Relaxed structures from a DFT study of N on O's site in amorphous Ga-Zn oxide (Ga:Zn = 5:1)

They can include metastable forms and reference structures, such as a clean host or a free molecule. Learned potentials proposed many of the starting structures, and made any amorphous part.

A periodic cell (Ga60NO101Zn12, charge +1), relaxed in r2SCAN:
174
Lattice="12.78 0 0 0 12.78 0 0 0 12.78" pbc="T T T"
O 12.1 0.102 0.058
Zn 9.427 3.9 0.207
O 12.087 5.392 0.262
Ga 9.931 8.736 0.281
O 6.803 5.178 0.427
Ga 0.957 6.137 0.4
O 1.777 4.486 0.596
Ga 7.14 9.245 0.633
O 10.783 10.411 0.62
O 4.961 2.136 0.731
O 8.239 2.401 0.811
O 8.326 7.81 0.792
O 10.961 2.715 0.911
O 2.27 12.544 0.943
Ga 0.064 3.416 0.984
O 0.648 9.51 0.959
Zn 4.906 4.232 1.265
Ga 7.967 6.154 1.44
Ga 8.066 12.332 1.353
Ga 0.572 0.156 1.494
Zn 4.047 0.485 1.53
Ga 4.49 7.484 1.499
Ga 6.588 2.137 1.59
O 9.566 5.307 1.569
O 10.957 8.238 1.822
O 7.733 10.585 1.826
O 6.019 8.368 2.022
O 1.26 6.779 2.089
O 3.311 8.86 2.052
O 9.533 0.27 2.206
O 0.804 1.936 2.167
O 4.284 5.841 2.161
O 6.724 0.452 2.276
Ga 9.685 2.137 2.253
Zn 10.854 6.436 2.346
Ga 1.488 8.613 2.295
Ga 11.714 9.98 2.251
O 12.617 4.369 2.697
O 12.402 11.884 2.673
O 6.014 3.433 2.757
O 4.537 11.885 2.968
O 7.235 6.163 3.143
Ga 1.384 5.328 3.23
O 3.79 1.725 3.269
O 8.73 3.31 3.427
Ga 8.554 10.357 3.447
O 10.327 10.663 3.412
O 0.282 9.206 3.538
Ga 2.039 2.009 3.61
Ga 10.841 12.507 3.553
O 10.999 1.744 3.659
O 2.756 4.268 3.823
Ga 6.65 7.879 3.757
Ga 3.948 9.203 3.787
Ga 7.136 4.463 3.86
Ga 12.209 3.047 3.986
O 8.338 8.623 4.003
Ga 6.011 12.627 3.956
Zn 4.245 5.688 4.112
O 3.348 7.49 4.339
Ga 3.301 12.087 4.315
Ga 4.908 2.706 4.392
O 10.83 6.759 4.364
O 7.557 11.61 4.434
O 1.764 0.305 4.495
O 5.583 9.384 4.509
O 2.725 10.329 4.584
O 6.394 1.564 4.778
O 0.975 2.782 4.93
O 5.501 4.424 4.955
O 0.892 5.681 4.996
Ga 9.444 3.607 5.09
Ga 9.635 7.904 5.101
Ga 1.018 9.822 5.092
O 11.213 4.058 5.277
Ga 11.92 5.779 5.445
O 10.474 12.472 5.444
O 8.121 4.815 5.479
O 6.209 7.204 5.48
O 4.616 12.574 5.51
Ga 2.12 4.172 5.721
O 10.235 9.47 5.89
O 0.227 11.182 5.949
O 3.694 2.645 5.993
Ga 2.83 7.265 6.085
Ga 0.887 0.115 6.162
O 9.071 2.191 6.177
O 1.208 8.284 6.169
Ga 7.811 11.289 6.223
O 3.333 5.521 6.337
Ga 7.295 1.582 6.416
Ga 5.651 8.846 6.381
Ga 7.338 6.14 6.486
Ga 10.479 1.074 6.613
Zn 11.16 11.025 6.628
O 8.845 7.245 6.653
Ga 3.986 0.978 6.804
O 12.36 1.364 6.807
N 9.188 10.106 6.778
Zn 4.932 4.295 6.941
O 6.257 10.521 6.946
O 3.938 8.441 7.041
O 11.958 6.344 7.209
O 2.329 0.155 7.304
O 7.389 12.744 7.268
O 6.23 2.664 7.37
O 1.368 4.064 7.45
Ga 0.3 7.769 7.669
O 6.204 5.61 7.837
Ga 8.449 8.705 7.809
Ga 0.073 2.772 7.944
O 6.671 8.257 7.988
O 4.633 0.321 8.424
O 9.94 0.959 8.371
O 11.245 3.606 8.443
O 11.904 11.583 8.365
Ga 5.882 11.675 8.382
Ga 11.176 5.419 8.622
O 1.877 10.298 8.614
O 1.788 7.455 8.746
O 12.015 8.811 8.69
Ga 3.319 9.093 8.674
Ga 2.595 3.689 8.913
O 4.403 3.731 8.86
Ga 2.954 12.007 8.885
Ga 5.826 7.003 8.999
O 1.388 2.295 9.143
O 9.654 6.341 9.104
O 4.332 10.668 9.101
Ga 6.202 3.005 9.156
Ga 0.157 10.353 9.212
Zn 9.633 2.664 9.314
O 7.991 3.762 9.345
Ga 10.993 12.734 9.438
O 8.994 9.165 9.473
O 4.413 7.962 9.798
Zn 10.557 8.142 9.808
O 6.991 11.418 9.953
Ga 8.386 5.382 10.085
O 12.221 5.968 10.085
Ga 1.26 6.426 10.147
O 2.167 4.87 10.328
O 12.176 0.963 10.355
O 2.051 12.53 10.419
O 6.757 6.286 10.471
Ga 8.606 10.605 10.544
O 6.333 1.986 10.657
O 10.184 11.644 10.72
Ga 1.245 1.426 10.772
O 12.771 10.299 11.077
O 9.768 2.05 11.179
O 2.874 2.261 11.356
Ga 4.462 8.89 11.439
O 9.581 5.031 11.451
Zn 7.961 1.587 11.638
Zn 4.69 1.668 11.603
O 2.866 9.778 11.631
Ga 6.15 11.67 11.623
Ga 11.101 6.028 11.66
O 10.816 7.829 11.682
O 1.321 7.325 11.803
Ga 2.748 3.98 11.885
Ga 5.702 5.848 11.938
Ga 11.404 1.684 11.987
Ga 1.164 9.218 12.042
Zn 2.843 11.761 12.039
O 0.262 2.601 12.074
O 4.464 4.533 12.106
O 8.514 9.773 12.141
Ga 11.486 11.336 12.052
O 4.639 12.517 12.072
O 5.812 9.896 12.204
O 7.619 12.553 12.374
O 4.703 7.358 12.451

A periodic cell (Ga60NO101Zn12, charge +1), relaxed in HSE06:
174
Lattice="12.78 0 0 0 12.78 0 0 0 12.78" pbc="T T T"
O 12.09 0.093 0.052
Zn 9.44 3.922 0.242
O 12.093 5.368 0.237
Ga 9.936 8.738 0.274
O 6.8 5.201 0.428
Ga 0.948 6.125 0.4
O 1.773 4.48 0.576
Ga 7.146 9.258 0.637
O 10.8 10.403 0.603
O 4.976 2.136 0.733
O 8.24 2.41 0.811
O 8.328 7.826 0.798
O 10.958 2.713 0.906
O 2.266 12.55 0.936
Ga 0.066 3.408 0.973
O 0.657 9.502 0.951
Zn 4.914 4.236 1.264
Ga 7.953 6.175 1.443
Ga 8.066 12.338 1.355
Ga 0.568 0.153 1.477
Zn 4.028 0.514 1.537
Ga 4.503 7.488 1.497
Ga 6.596 2.143 1.599
O 9.554 5.338 1.589
O 10.959 8.255 1.818
O 7.743 10.593 1.827
O 6.025 8.374 2.025
O 1.252 6.771 2.086
O 3.308 8.836 2.071
O 9.534 0.273 2.204
O 0.801 1.922 2.16
Ga 9.686 2.134 2.249
O 4.292 5.849 2.152
Ga 11.715 9.989 2.244
O 6.743 0.464 2.287
Ga 1.482 8.602 2.284
Zn 10.803 6.483 2.396
O 12.627 4.352 2.683
O 12.398 11.886 2.659
O 6.018 3.436 2.758
O 4.535 11.924 2.966
O 7.225 6.172 3.145
Ga 1.366 5.328 3.235
O 3.771 1.762 3.265
O 8.725 3.309 3.42
Ga 8.555 10.366 3.449
O 10.326 10.67 3.406
O 0.294 9.213 3.531
Ga 10.845 12.511 3.542
O 11.001 1.747 3.648
Ga 2.019 1.984 3.61
O 2.748 4.301 3.841
Ga 6.655 7.891 3.762
Ga 3.937 9.173 3.803
Ga 7.128 4.471 3.858
Ga 12.203 3.054 3.977
O 8.342 8.633 4.009
Ga 6.011 12.638 3.952
Zn 4.236 5.681 4.098
Ga 3.306 12.073 4.316
Ga 4.897 2.709 4.402
O 10.818 6.787 4.4
O 3.352 7.475 4.363
O 7.545 11.606 4.435
O 1.773 0.294 4.505
O 5.57 9.376 4.512
O 2.729 10.32 4.579
O 6.38 1.566 4.785
O 0.971 2.788 4.911
O 5.495 4.426 4.95
O 0.864 5.672 4.994
Ga 9.43 3.602 5.081
Ga 9.618 7.926 5.132
Ga 1.029 9.804 5.091
O 11.193 4.065 5.253
O 10.502 12.479 5.435
O 8.119 4.821 5.471
Ga 11.902 5.777 5.454
O 6.229 7.223 5.486
O 4.611 12.574 5.504
Ga 2.111 4.18 5.715
O 10.191 9.5 5.916
O 3.7 2.635 5.996
O 0.248 11.167 5.95
Ga 2.839 7.258 6.106
Ga 0.892 0.101 6.167
O 9.072 2.18 6.161
O 1.214 8.273 6.175
Ga 7.786 11.293 6.223
Ga 7.29 1.586 6.416
O 3.314 5.516 6.365
Ga 5.648 8.85 6.385
Ga 7.338 6.141 6.485
Ga 10.487 1.076 6.602
Zn 11.177 11.024 6.605
O 8.836 7.253 6.674
Ga 3.977 0.967 6.796
O 12.37 1.357 6.803
N 9.145 10.105 6.766
Zn 4.93 4.296 6.945
O 3.939 8.446 7.047
O 6.243 10.525 6.952
O 11.959 6.334 7.216
O 2.327 0.148 7.308
O 7.376 12.749 7.262
O 6.255 2.684 7.372
O 1.373 4.038 7.442
Ga 0.307 7.753 7.674
O 6.199 5.627 7.831
Ga 8.426 8.722 7.816
Ga 0.08 2.759 7.944
O 6.658 8.27 7.998
O 4.631 0.317 8.411
O 9.957 0.956 8.357
O 11.259 3.6 8.439
O 11.893 11.56 8.361
Ga 5.88 11.678 8.387
Ga 11.187 5.408 8.629
O 1.881 10.294 8.63
O 12.025 8.795 8.69
Ga 3.331 9.105 8.677
O 1.785 7.443 8.752
Ga 2.597 3.687 8.906
O 4.403 3.717 8.856
Ga 2.957 12.01 8.889
Ga 5.83 7.007 9.003
O 1.387 2.302 9.149
O 9.666 6.317 9.118
O 4.33 10.677 9.102
Ga 6.208 3.005 9.155
Ga 0.155 10.34 9.206
Zn 9.64 2.658 9.31
O 7.997 3.761 9.35
Ga 10.998 12.727 9.429
O 8.998 9.162 9.47
O 4.42 7.974 9.801
Zn 10.553 8.128 9.802
O 6.996 11.414 9.954
Ga 8.39 5.373 10.094
O 12.226 5.959 10.087
Ga 1.261 6.419 10.153
O 2.175 4.87 10.318
O 12.186 0.939 10.353
O 2.066 12.537 10.42
O 6.756 6.274 10.466
Ga 8.611 10.599 10.54
O 6.339 1.996 10.655
O 10.191 11.634 10.706
Ga 1.252 1.425 10.77
O 0 10.292 11.07
O 9.778 2.02 11.162
O 2.878 2.267 11.353
Ga 4.469 8.895 11.443
O 9.578 5.026 11.464
Zn 7.967 1.59 11.642
Zn 4.697 1.666 11.605
O 2.873 9.77 11.645
Ga 6.161 11.669 11.623
Ga 11.1 6.019 11.655
O 10.802 7.813 11.68
O 1.312 7.317 11.806
Ga 2.756 3.983 11.874
Ga 5.701 5.853 11.936
Ga 11.405 1.672 11.978
Ga 1.169 9.21 12.038
Ga 11.492 11.331 12.036
Zn 2.859 11.761 12.038
O 0.262 2.576 12.076
O 4.463 4.546 12.108
O 8.518 9.776 12.139
O 4.651 12.514 12.05
O 5.822 9.897 12.202
O 7.619 12.555 12.38
O 4.716 7.367 12.452

A periodic cell (Ga60NO101Zn12, net moment 1 μB), relaxed in r2SCAN:
174
Lattice="12.78 0 0 0 12.78 0 0 0 12.78" pbc="T T T"
O 12.095 0.087 0.001
Zn 9.442 3.873 0.137
O 12.104 5.409 0.25
Ga 0.992 6.153 0.323
Ga 9.957 8.699 0.272
O 6.789 5.218 0.447
O 1.784 4.492 0.52
Ga 7.182 9.26 0.647
O 10.776 10.388 0.617
O 4.964 2.204 0.717
O 8.228 2.406 0.788
O 8.362 7.817 0.819
O 10.967 2.705 0.871
Ga 0.067 3.436 0.929
O 0.679 9.51 0.904
O 2.257 12.576 0.929
Zn 4.878 4.298 1.275
Ga 8.039 12.363 1.35
Ga 0.549 0.157 1.449
Zn 4.029 0.548 1.503
O 9.572 5.27 1.494
Ga 7.994 6.151 1.451
Ga 6.581 2.206 1.596
Ga 4.571 7.536 1.553
O 10.988 8.203 1.809
O 7.788 10.606 1.833
O 1.293 6.778 2.029
O 0.773 1.932 2.144
O 6.115 8.395 2.06
O 9.522 0.263 2.185
Ga 9.678 2.143 2.214
O 4.334 5.904 2.234
Ga 1.512 8.618 2.241
O 3.347 8.824 2.186
Ga 11.711 9.954 2.249
O 6.712 0.506 2.264
Zn 10.915 6.359 2.254
O 12.379 11.87 2.615
O 12.638 4.375 2.657
O 6.004 3.496 2.764
O 4.501 11.966 2.929
O 3.772 1.812 3.224
Ga 1.395 5.363 3.228
O 7.323 6.203 3.179
O 8.704 3.301 3.403
O 0.299 9.204 3.47
Ga 8.545 10.434 3.495
O 10.345 10.633 3.488
Ga 10.85 12.515 3.517
O 11.001 1.726 3.579
Ga 2.019 1.94 3.591
Ga 6.744 7.92 3.806
Ga 12.23 3.005 3.901
O 2.779 4.342 3.862
Ga 7.118 4.506 3.889
Ga 5.946 12.709 3.927
Ga 3.857 9.053 3.987
Zn 4.217 5.766 4.2
O 10.717 6.544 4.249
O 8.426 8.723 4.164
Ga 3.272 12.019 4.291
Ga 4.843 2.776 4.406
O 7.466 11.657 4.441
O 1.741 0.26 4.459
O 5.55 9.352 4.533
O 3.235 7.421 4.577
O 2.674 10.302 4.629
O 6.335 1.625 4.773
O 0.978 2.763 4.878
O 5.483 4.472 4.982
O 0.841 5.657 4.98
Ga 9.426 3.561 5.061
Ga 9.875 7.951 5.073
Ga 0.929 9.787 5.082
O 11.209 3.914 5.245
Ga 11.853 5.641 5.349
O 10.486 12.492 5.375
O 8.138 4.801 5.506
O 6.269 7.217 5.503
O 4.564 12.601 5.471
Ga 2.104 4.163 5.715
O 11.247 8.875 5.896
O 0.12 11.178 5.882
O 3.641 2.638 5.988
Ga 0.818 0.066 6.126
O 9.035 2.155 6.16
O 1.157 8.322 6.224
Ga 7.562 11.41 6.259
Ga 7.231 1.657 6.414
Ga 2.702 7.23 6.406
Ga 5.631 8.844 6.41
Zn 10.969 10.83 6.416
O 3.284 5.476 6.486
Ga 7.449 6.198 6.493
Ga 10.451 1.031 6.599
O 8.935 7.354 6.606
N 9.037 10.355 6.726
Ga 3.89 0.957 6.781
O 12.33 1.329 6.81
O 6.049 10.592 6.948
Zn 4.963 4.404 6.986
O 11.829 6.24 7.095
Ga 12.362 8.018 7.104
O 3.956 8.46 7.091
O 2.251 0.12 7.276
O 7.221 0.067 7.317
O 6.221 2.782 7.364
O 1.293 4.042 7.415
Ga 8.499 8.828 7.694
O 6.302 5.693 7.857
Ga 0.048 2.727 7.951
O 6.745 8.35 7.974
O 11.751 11.396 8.296
O 4.522 0.329 8.424
O 9.911 0.901 8.354
O 11.218 3.567 8.442
Ga 5.751 11.67 8.452
Ga 11.179 5.389 8.596
O 2.039 7.487 8.648
O 1.835 10.328 8.634
Ga 3.248 9.038 8.728
Ga 2.574 3.744 8.845
O 12.109 8.585 8.806
O 4.396 3.778 8.884
Ga 2.863 11.991 8.893
Ga 5.925 7.09 9.016
O 1.415 2.3 9.116
O 9.644 6.326 9.065
Ga 0.097 10.244 9.146
Ga 6.172 3.016 9.164
O 4.256 10.671 9.2
Zn 9.623 2.619 9.294
O 9.114 9.317 9.333
O 7.977 3.731 9.375
Ga 11.013 12.658 9.372
O 4.539 8.017 9.84
Zn 10.495 8.102 9.801
O 12.252 5.923 10.03
Ga 1.267 6.525 9.952
O 6.95 11.411 9.963
Ga 8.397 5.364 10.062
O 12.162 0.965 10.264
O 2.134 4.92 10.251
O 6.82 6.327 10.494
Ga 8.6 10.631 10.526
O 2.034 12.558 10.452
O 6.307 1.957 10.638
O 10.164 11.684 10.735
Ga 1.249 1.455 10.752
O 12.739 10.277 11.033
O 9.747 2.056 11.174
O 2.871 2.304 11.35
O 9.634 5 11.388
Ga 4.496 8.935 11.457
Zn 7.939 1.587 11.62
Zn 4.667 1.692 11.604
Ga 11.153 5.999 11.6
Ga 6.134 11.692 11.642
O 1.296 7.332 11.701
O 10.804 7.79 11.659
O 2.879 9.784 11.658
Ga 2.765 4.049 11.788
Ga 11.393 1.657 11.927
Ga 5.722 5.91 11.94
O 0.239 2.589 12.028
Ga 1.16 9.209 11.979
Ga 11.475 11.305 12.031
Zn 2.84 11.764 12.042
O 4.46 4.618 12.101
O 8.52 9.712 12.078
O 4.63 12.547 12.105
O 5.822 9.94 12.268
O 7.626 12.548 12.362
O 4.746 7.417 12.502

A periodic cell (Ga60NO101Zn12, net moment 1 μB), relaxed in HSE06:
174
Lattice="12.78 0 0 0 12.78 0 0 0 12.78" pbc="T T T"
O 12.084 0.079 0.004
Zn 9.453 3.889 0.164
O 12.105 5.391 0.229
Ga 0.979 6.145 0.327
Ga 9.957 8.703 0.268
O 6.781 5.238 0.446
O 1.776 4.489 0.505
O 10.793 10.379 0.601
O 4.975 2.202 0.722
Ga 7.184 9.272 0.651
O 8.227 2.411 0.789
O 8.359 7.832 0.825
O 10.963 2.704 0.869
Ga 0.067 3.429 0.921
O 0.687 9.498 0.901
O 2.253 12.579 0.924
Zn 4.889 4.302 1.273
Ga 0.545 0.156 1.44
Ga 8.038 12.368 1.354
Zn 4.016 0.564 1.509
O 9.557 5.298 1.503
Ga 7.977 6.17 1.45
Ga 6.586 2.206 1.604
Ga 4.578 7.539 1.551
O 10.984 8.219 1.808
O 7.791 10.613 1.836
O 1.286 6.769 2.03
O 0.774 1.921 2.143
O 6.115 8.401 2.067
O 9.519 0.266 2.188
Ga 9.678 2.139 2.212
O 4.341 5.911 2.227
Ga 1.508 8.607 2.238
O 3.343 8.807 2.192
Ga 11.711 9.963 2.244
O 6.721 0.511 2.272
Zn 10.869 6.395 2.29
O 12.643 4.359 2.646
O 12.375 11.873 2.607
O 6.011 3.496 2.765
O 4.498 11.985 2.933
O 3.76 1.83 3.228
Ga 1.376 5.354 3.226
O 7.312 6.209 3.178
O 8.704 3.3 3.397
O 0.308 9.214 3.465
Ga 8.546 10.436 3.495
O 10.341 10.642 3.475
Ga 10.851 12.516 3.512
O 11.004 1.725 3.571
Ga 2.009 1.929 3.593
Ga 6.748 7.928 3.812
Ga 12.225 3.006 3.895
O 2.767 4.358 3.867
Ga 7.111 4.513 3.885
Ga 5.947 12.71 3.926
Ga 3.857 9.051 3.983
Zn 4.207 5.758 4.185
O 8.429 8.73 4.172
O 10.707 6.559 4.273
Ga 3.275 12.017 4.294
Ga 4.84 2.769 4.417
O 7.457 11.648 4.442
O 1.748 0.259 4.472
O 5.543 9.345 4.539
O 3.248 7.424 4.581
O 2.678 10.3 4.619
O 6.327 1.619 4.779
O 0.975 2.771 4.865
O 5.477 4.467 4.975
O 0.82 5.648 4.972
Ga 9.413 3.557 5.054
Ga 9.865 7.96 5.099
Ga 0.938 9.782 5.08
O 11.194 3.92 5.224
Ga 11.84 5.637 5.355
O 10.506 12.492 5.372
O 8.134 4.805 5.496
O 6.28 7.228 5.505
O 4.563 12.596 5.469
Ga 2.096 4.172 5.708
O 11.244 8.873 5.908
O 0.14 11.169 5.887
O 3.649 2.627 5.991
Ga 0.823 0.058 6.134
O 9.037 2.145 6.145
O 1.158 8.313 6.22
Ga 7.548 11.41 6.256
Ga 7.232 1.654 6.414
Ga 2.712 7.235 6.396
Ga 5.624 8.841 6.414
Zn 10.979 10.83 6.415
O 3.269 5.48 6.488
Ga 7.444 6.197 6.491
Ga 10.459 1.032 6.59
O 8.923 7.359 6.62
N 9.023 10.353 6.723
Ga 3.888 0.945 6.778
O 12.338 1.33 6.803
Zn 4.958 4.401 6.984
O 6.052 10.585 6.957
O 11.827 6.241 7.096
Ga 12.366 8.016 7.104
O 3.953 8.458 7.097
O 2.252 0.121 7.283
O 7.225 0.066 7.308
O 6.243 2.79 7.365
O 1.304 4.022 7.407
Ga 8.485 8.832 7.702
Ga 0.053 2.725 7.944
O 6.295 5.702 7.85
O 6.737 8.349 7.974
O 9.931 0.907 8.343
O 11.752 11.393 8.299
O 4.524 0.311 8.412
O 11.233 3.573 8.439
Ga 5.745 11.655 8.459
Ga 11.192 5.39 8.6
O 1.835 10.332 8.641
O 2.035 7.503 8.675
Ga 3.244 9.037 8.733
Ga 2.574 3.74 8.845
O 12.104 8.593 8.796
O 4.394 3.763 8.872
Ga 2.865 11.988 8.895
Ga 5.928 7.09 9.018
O 1.403 2.312 9.124
O 9.657 6.311 9.078
Ga 0.099 10.242 9.145
Ga 6.18 3.02 9.159
O 4.251 10.665 9.2
Zn 9.635 2.62 9.293
O 9.104 9.307 9.337
O 7.984 3.735 9.372
Ga 11.014 12.658 9.37
O 4.548 8.02 9.842
Zn 10.496 8.098 9.798
O 12.258 5.928 10.031
Ga 1.274 6.526 9.966
O 6.951 11.407 9.967
Ga 8.404 5.358 10.069
O 2.143 4.923 10.243
O 12.17 0.942 10.274
O 6.816 6.311 10.488
Ga 8.602 10.624 10.525
O 2.049 12.567 10.451
O 6.311 1.976 10.637
Ga 1.255 1.455 10.749
O 10.168 11.67 10.722
O 12.749 10.273 11.031
O 9.756 2.033 11.163
O 2.875 2.315 11.338
O 9.633 4.994 11.396
Ga 4.501 8.936 11.457
Zn 7.944 1.589 11.624
Zn 4.673 1.694 11.607
Ga 11.15 5.995 11.595
Ga 6.142 11.691 11.646
O 1.291 7.328 11.713
O 10.785 7.779 11.659
O 2.884 9.778 11.664
Ga 2.767 4.054 11.783
Ga 11.395 1.646 11.924
Ga 5.716 5.915 11.936
O 0.241 2.565 12.036
Ga 1.166 9.205 11.98
Ga 11.48 11.303 12.019
Zn 2.852 11.766 12.04
O 4.454 4.631 12.104
O 8.521 9.72 12.083
O 4.641 12.547 12.092
O 5.829 9.94 12.265
O 7.623 12.551 12.371
O 4.757 7.426 12.503

A periodic cell (Ga60NO101Zn12, charge -1), relaxed in r2SCAN:
174
Lattice="12.78 0 0 0 12.78 0 0 0 12.78" pbc="T T T"
O 12.101 0.104 0.006
O 12.123 5.318 0.182
Ga 9.94 8.718 0.24
Zn 9.456 3.929 0.253
Ga 0.958 6.141 0.334
O 6.778 5.187 0.413
O 1.801 4.499 0.525
Ga 7.167 9.257 0.634
O 10.759 10.415 0.601
O 4.972 2.188 0.715
O 8.23 2.415 0.799
O 8.336 7.8 0.762
O 10.954 2.705 0.883
Ga 0.062 3.449 0.923
O 0.679 9.552 0.898
O 2.257 12.569 0.921
Zn 4.876 4.255 1.241
Ga 7.923 6.163 1.438
Ga 8.037 12.349 1.358
Ga 0.551 0.164 1.455
Zn 4.007 0.564 1.524
Ga 4.542 7.521 1.531
Ga 6.586 2.182 1.608
O 9.535 5.336 1.6
O 10.983 8.245 1.758
O 7.785 10.593 1.814
O 1.267 6.795 2.024
O 6.088 8.38 2.025
O 0.785 1.928 2.134
O 9.519 0.258 2.201
Ga 9.682 2.126 2.235
O 4.294 5.868 2.158
Ga 1.486 8.636 2.233
O 3.325 8.811 2.17
Ga 11.686 9.98 2.239
O 6.698 0.482 2.265
Zn 10.604 6.583 2.513
O 12.643 4.353 2.645
O 12.367 11.885 2.619
O 5.994 3.471 2.766
O 4.473 11.963 2.928
O 7.193 6.172 3.14
O 3.749 1.842 3.211
Ga 1.333 5.389 3.229
O 8.687 3.278 3.409
O 0.262 9.201 3.453
Ga 8.527 10.389 3.493
O 10.334 10.63 3.479
Ga 10.838 12.504 3.547
O 11.001 1.738 3.615
Ga 1.998 1.962 3.599
Ga 6.734 7.918 3.785
Ga 12.202 3.055 3.928
O 2.719 4.372 3.871
Ga 7.097 4.491 3.888
O 8.451 8.618 3.948
Ga 5.938 12.656 3.942
Ga 3.832 9.055 3.972
Zn 4.214 5.712 4.107
Ga 3.237 11.983 4.29
Ga 4.845 2.738 4.419
O 10.599 6.781 4.422
O 7.467 11.639 4.411
O 1.746 0.281 4.47
O 3.293 7.382 4.537
O 5.528 9.338 4.511
O 2.604 10.271 4.596
O 6.328 1.583 4.782
O 0.953 2.778 4.895
O 5.455 4.457 4.97
O 0.764 5.692 4.97
Ga 9.408 3.569 5.064
Ga 0.816 9.745 5.108
O 11.169 4.024 5.207
Ga 9.797 8.318 5.306
Ga 11.765 5.781 5.366
O 10.452 12.479 5.399
O 8.108 4.795 5.492
O 6.353 7.26 5.523
O 4.544 12.554 5.463
Ga 2.041 4.214 5.708
O 11.501 8.896 5.942
O 0.115 11.214 5.881
O 3.657 2.616 5.987
Ga 0.835 0.075 6.136
O 9.049 2.164 6.17
O 1.263 8.315 6.244
Ga 7.734 11.294 6.219
Ga 7.257 1.588 6.409
Ga 2.779 7.222 6.351
Ga 5.675 8.847 6.407
N 9.089 10.038 6.377
O 3.264 5.459 6.51
Ga 7.51 6.214 6.51
Zn 10.95 10.806 6.478
Ga 10.457 1.03 6.603
O 8.992 7.311 6.735
Ga 3.91 0.941 6.767
O 12.335 1.333 6.818
O 6.133 10.58 6.904
Zn 4.979 4.384 6.963
O 4.002 8.431 7.094
O 11.899 6.24 7.154
Ga 12.512 7.992 7.2
O 2.268 0.13 7.291
O 7.346 12.76 7.264
O 6.253 2.727 7.359
O 1.281 4.042 7.418
Ga 8.494 8.875 7.712
O 6.303 5.692 7.83
Ga 0.053 2.722 7.967
O 6.745 8.379 8.027
O 11.756 11.395 8.316
O 4.581 0.306 8.391
O 9.925 0.905 8.358
O 11.222 3.56 8.45
Ga 5.81 11.646 8.396
Ga 11.201 5.382 8.615
O 1.851 10.334 8.629
O 2.009 7.51 8.684
Ga 3.252 9.023 8.713
Ga 2.585 3.763 8.822
O 4.41 3.762 8.853
O 12.158 8.581 8.879
Ga 2.905 11.979 8.883
Ga 5.927 7.079 9
O 1.432 2.315 9.124
O 9.679 6.295 9.146
Ga 6.187 3.005 9.15
Ga 0.118 10.26 9.164
O 4.29 10.651 9.152
Zn 9.621 2.619 9.288
O 9.15 9.353 9.336
O 7.986 3.736 9.369
Ga 11.022 12.669 9.381
O 4.527 7.991 9.832
Zn 10.498 8.1 9.792
O 6.973 11.423 9.946
Ga 1.265 6.53 9.984
Ga 8.399 5.349 10.106
O 12.265 5.9 10.054
O 2.156 4.928 10.241
O 12.186 0.967 10.263
O 2.065 12.559 10.434
O 6.81 6.31 10.485
Ga 8.619 10.65 10.523
O 6.321 1.969 10.642
O 10.173 11.708 10.746
Ga 1.265 1.45 10.75
O 12.764 10.312 11.047
O 9.759 2.031 11.153
O 2.873 2.294 11.369
Ga 4.499 8.927 11.435
O 9.594 5.007 11.472
Zn 7.954 1.606 11.639
Zn 4.676 1.693 11.597
Ga 11.137 5.992 11.605
O 2.885 9.784 11.644
Ga 6.146 11.696 11.62
O 1.288 7.337 11.729
O 10.809 7.788 11.656
Ga 2.751 4.046 11.786
Ga 11.397 1.67 11.925
Ga 5.7 5.895 11.919
O 0.247 2.585 12.031
Ga 1.166 9.215 11.983
Ga 11.488 11.326 12.033
Zn 2.85 11.764 12.037
O 4.465 4.58 12.06
O 8.514 9.725 12.069
O 4.638 12.544 12.069
O 5.823 9.938 12.239
O 7.627 12.558 12.366
O 4.732 7.405 12.479
